Relaxed crystal structures

Sc2W (I4/mmm), relaxed in r2SCAN:
{"group": "I4/mmm", "cell": {"a": 3.226, "c": 12.221}, "sites": [["Sc", "4e", 0, 0, 0.3602], ["W", "2a", 0, 0, 0]]}

Sc2W (I4/mcm), relaxed in r2SCAN:
{"group": "I4/mcm", "cell": {"a": 6.874, "c": 5.466}, "sites": [["W", "4a", 0, 0, 0.25], ["Sc", "8h", 0.1704, 0.6704, 0]]}

Sc2W (Fd-3m), relaxed in r2SCAN:
{"group": "Fd-3m", "origin": 2, "cell": {"a": 12.625}, "sites": [["Sc", "48f", 0.3226, 0.125, 0.125], ["Sc", "16d", 0.5, 0.5, 0.5], ["W", "32e", 0.2909, 0.2909, 0.2909]]}

Sc2W (P4/nmm), relaxed in r2SCAN:
{"group": "P4/nmm", "origin": 2, "cell": {"a": 3.208, "c": 50.956}, "sites": [["W", "2c", 0.25, 0.25, 0.0156], ["W", "2c", 0.75, 0.75, 0.0459], ["W", "2c", 0.25, 0.25, 0.0775], ["W", "2c", 0.75, 0.75, 0.1068], ["Sc", "2c", 0.25, 0.25, 0.1416], ["Sc", "2c", 0.75, 0.75, 0.1926], ["Sc", "2c", 0.25, 0.25, 0.2383], ["Sc", "2c", 0.75, 0.75, 0.2863], ["Sc", "2c", 0.25, 0.25, 0.3337], ["Sc", "2c", 0.75, 0.75, 0.3812], ["Sc", "2c", 0.25, 0.25, 0.4288], ["Sc", "2c", 0.75, 0.75, 0.4761]]}

Sc2W (P-3), relaxed in r2SCAN:
{"group": "P-3", "cell": {"a": 5.511, "c": 56.014}, "sites": [["W", "1a", 0, 0, 0], ["Sc", "2d", "1/3", "2/3", 0.0096], ["W", "6g", 0.8333, 0.6666, 0.0384], ["Sc", "2d", "1/3", "2/3", 0.0672], ["W", "2d", "2/3", "1/3", 0.0768], ["Sc", "2c", 0, 0, 0.0863], ["W", "6g", 0.5001, 0.0001, 0.1152], ["Sc", "2c", 0, 0, 0.1438], ["W", "2d", "1/3", "2/3", 0.1535], ["Sc", "2d", "2/3", "1/3", 0.1627], ["W", "6g", 0.1633, 0.329, 0.1917], ["Sc", "2d", "2/3", "1/3", 0.2199], ["Sc", "2c", 0, 0, 0.2353], ["Sc", "2d", "1/3", "2/3", 0.2352], ["Sc", "6g", 0.3416, 0.0087, 0.283], ["Sc", "2c", 0, 0, 0.3306], ["Sc", "2d", "1/3", "2/3", 0.3306], ["Sc", "2d", "2/3", "1/3", 0.3307], ["Sc", "6g", 0.3334, 0.0001, 0.3789], ["Sc", "2c", 0, 0, 0.427], ["Sc", "2d", "1/3", "2/3", 0.427], ["Sc", "2d", "2/3", "1/3", 0.427], ["Sc", "6g", 0.3334, 0.0001, 0.4759]]}

Sc2W (P4/nmm), relaxed in r2SCAN:
{"group": "P4/nmm", "origin": 2, "cell": {"a": 3.205, "c": 89.55}, "sites": [["W", "2c", 0.25, 0.25, 0.0088], ["W", "2c", 0.75, 0.75, 0.0263], ["W", "2c", 0.25, 0.25, 0.044], ["W", "2c", 0.75, 0.75, 0.0615], ["W", "2c", 0.25, 0.25, 0.0789], ["W", "2c", 0.75, 0.75, 0.0968], ["W", "2c", 0.25, 0.25, 0.1135], ["Sc", "2c", 0.75, 0.75, 0.1334], ["Sc", "2c", 0.25, 0.25, 0.1624], ["Sc", "2c", 0.75, 0.75, 0.1885], ["Sc", "2c", 0.25, 0.25, 0.2158], ["Sc", "2c", 0.75, 0.75, 0.2428], ["Sc", "2c", 0.25, 0.25, 0.2698], ["Sc", "2c", 0.75, 0.75, 0.297], ["Sc", "2c", 0.25, 0.25, 0.324], ["Sc", "2c", 0.75, 0.75, 0.3511], ["Sc", "2c", 0.25, 0.25, 0.3781], ["Sc", "2c", 0.75, 0.75, 0.4052], ["Sc", "2c", 0.25, 0.25, 0.4323], ["Sc", "2c", 0.75, 0.75, 0.4594], ["Sc", "2c", 0.25, 0.25, 0.4865]]}

Sc2W (P4/nmm), relaxed in r2SCAN:
{"group": "P4/nmm", "origin": 2, "cell": {"a": 3.206, "c": 102.308}, "sites": [["Sc", "2c", 0.25, 0.25, 0.0118], ["Sc", "2c", 0.25, 0.25, 0.0592], ["Sc", "2c", 0.25, 0.25, 0.1066], ["Sc", "2c", 0.25, 0.25, 0.1539], ["Sc", "2c", 0.25, 0.25, 0.2013], ["Sc", "2c", 0.25, 0.25, 0.2486], ["Sc", "2c", 0.25, 0.25, 0.2959], ["Sc", "2c", 0.25, 0.25, 0.3426], ["Sc", "2c", 0.25, 0.25, 0.632], ["Sc", "2c", 0.25, 0.25, 0.6802], ["Sc", "2c", 0.25, 0.25, 0.7277], ["Sc", "2c", 0.25, 0.25, 0.7751], ["Sc", "2c", 0.25, 0.25, 0.8224], ["Sc", "2c", 0.25, 0.25, 0.8698], ["Sc", "2c", 0.25, 0.25, 0.9171], ["Sc", "2c", 0.25, 0.25, 0.9645], ["W", "2c", 0.25, 0.25, 0.3855], ["W", "2c", 0.25, 0.25, 0.4157], ["W", "2c", 0.25, 0.25, 0.4463], ["W", "2c", 0.25, 0.25, 0.4769], ["W", "2c", 0.25, 0.25, 0.5076], ["W", "2c", 0.25, 0.25, 0.5384], ["W", "2c", 0.25, 0.25, 0.5691], ["W", "2c", 0.25, 0.25, 0.6]]}
